Relaxed structures: I4/mcm Zr2Ni(101) on P-6m2 MoP(10-11)

2 cells of Zr2Ni(101) on 4 of MoP(10-11), with [010] along [1-210]; the film is strained by +1.9% and +0.1% in the plane and −1.1% along its normal. The learned potential PET-MAD placed the film on the substrate, for up to three pairs of terminations. DFT then relaxed up to 6 Å on each side of the interface, with the rest of the substrate held and the rest of the film rigid, and the same atoms of each slab alone.

The interface (24 Mo, 12 Ni, 24 P and 24 Zr atoms), relaxed in r2SCAN+rVV10:
84
Lattice="-6.4584 0 0 0 -8.4695 0 0 0 38.4" pbc="T T F"
P -3.232 -7.295 7.629
P -0.002 -7.295 7.629
P -4.846 -3.061 7.629
P -1.617 -3.061 7.629
Mo -3.231 -4.851 8.139
Mo -0.002 -4.851 8.139
Mo -4.846 -0.617 8.139
Mo -1.617 -0.617 8.139
P -4.847 -5.499 9.769
P -1.617 -5.499 9.769
P -3.232 -1.264 9.769
P -0.003 -1.264 9.769
Mo -3.231 -7.331 10.13
Mo -0.002 -7.331 10.13
Mo -4.846 -3.096 10.13
Mo -1.617 -3.096 10.13
P -4.847 -7.934 11.862
P -1.617 -7.934 11.862
P -3.232 -3.699 11.862
P -0.003 -3.699 11.862
Mo -4.845 -5.511 12.22
Mo -1.616 -5.511 12.22
Mo -3.23 -1.276 12.22
Mo -0.001 -1.276 12.22
P -3.226 -6.079 13.987
P 0 -6.085 13.97
P -4.843 -1.851 13.974
P -1.621 -1.851 13.975
Mo -4.825 -7.891 14.308
Mo -1.625 -7.895 14.302
Mo -3.231 -3.667 14.306
Mo -0.006 -3.655 14.31
P -4.843 -4.25 16.04
P -6.457 -0.014 15.984
P -1.626 -4.248 16.059
P -3.216 -0.002 16.093
Mo -0.015 -6.05 16.403
Mo -3.251 -6.049 16.45
Mo -4.819 -1.816 16.409
Mo -1.6 -1.824 16.416
P -6.381 -2.481 18.219
P -3.205 -2.491 18.242
P -4.937 -6.732 18.273
P -1.628 -6.711 18.257
Mo -0.004 -0.057 18.322
Mo -4.886 -4.284 18.415
Mo -1.553 -4.245 18.474
Mo -3.236 -0.026 18.543
Zr -3.578 -5.842 20.248
Zr -1.256 -1.605 20.214
Ni -5.04 -8.173 20.518
Zr -4.308 -2.238 20.625
Zr -0.556 -6.633 20.657
Ni -1.957 -3.978 20.947
Zr -2.959 -8.264 22.186
Zr -6.159 -4.01 22.152
Ni -5.091 -6.531 22.481
Ni -2.041 -2.274 22.653
Zr -6.225 -0.662 22.8
Zr -3.014 -4.905 23.061
Zr -0.805 -6.594 24.166
Zr -4.17 -2.294 24.187
Ni -5.213 -4.882 24.528
Ni -1.962 -0.62 24.551
Zr -4.125 -7.467 24.924
Zr -0.889 -3.186 24.89
Zr -3.015 -4.911 26.204
Zr -6.244 -0.676 26.204
Ni -1.954 -7.468 26.548
Ni -5.183 -3.234 26.548
Zr -6.236 -5.782 26.919
Zr -3.007 -1.547 26.919
Zr -4.138 -7.486 28.247
Zr -0.908 -3.252 28.247
Ni -1.96 -5.863 28.592
Ni -5.19 -1.629 28.592
Zr -0.907 -8.369 28.93
Zr -4.136 -4.134 28.93
Zr -6.249 -5.757 30.187
Zr -3.02 -1.523 30.187
Ni -5.106 -8.299 30.482
Ni -1.877 -4.065 30.482
Zr -2.935 -6.544 30.789
Zr -6.164 -2.309 30.789

The strained slab of I4/mcm Zr2Ni(101) alone (12 Ni and 24 Zr atoms), relaxed in r2SCAN+rVV10:
36
Lattice="-6.4584 0 0 0 -8.4695 0 0 0 24" pbc="T T F"
Zr -4.159 -5.908 6.711
Zr -0.929 -1.673 6.71
Ni -5.229 -8.292 7.066
Ni -1.999 -4.057 7.066
Zr -0.853 -6.62 7.363
Zr -4.081 -2.385 7.363
Zr -2.975 -8.242 8.637
Zr -6.204 -4.007 8.637
Ni -5.151 -6.504 8.948
Ni -1.921 -2.269 8.948
Zr -2.992 -4.86 9.293
Zr -6.221 -0.625 9.293
Zr -0.861 -6.541 10.642
Zr -4.089 -2.306 10.642
Ni -5.157 -4.878 11.003
Ni -1.928 -0.643 11.003
Zr -4.094 -7.433 11.358
Zr -0.865 -3.198 11.358
Zr -2.973 -4.913 12.65
Zr -6.202 -0.678 12.65
Ni -1.912 -7.47 12.994
Ni -5.142 -3.235 12.994
Zr -6.194 -5.784 13.366
Zr -2.965 -1.549 13.366
Zr -4.096 -7.488 14.693
Zr -0.867 -3.253 14.693
Ni -1.919 -5.865 15.039
Ni -5.148 -1.63 15.039
Zr -0.865 -8.371 15.377
Zr -4.094 -4.136 15.377
Zr -6.207 -5.759 16.633
Zr -2.978 -1.524 16.633
Ni -5.064 -8.301 16.928
Ni -1.835 -4.066 16.928
Zr -2.893 -6.546 17.235
Zr -6.122 -2.311 17.235
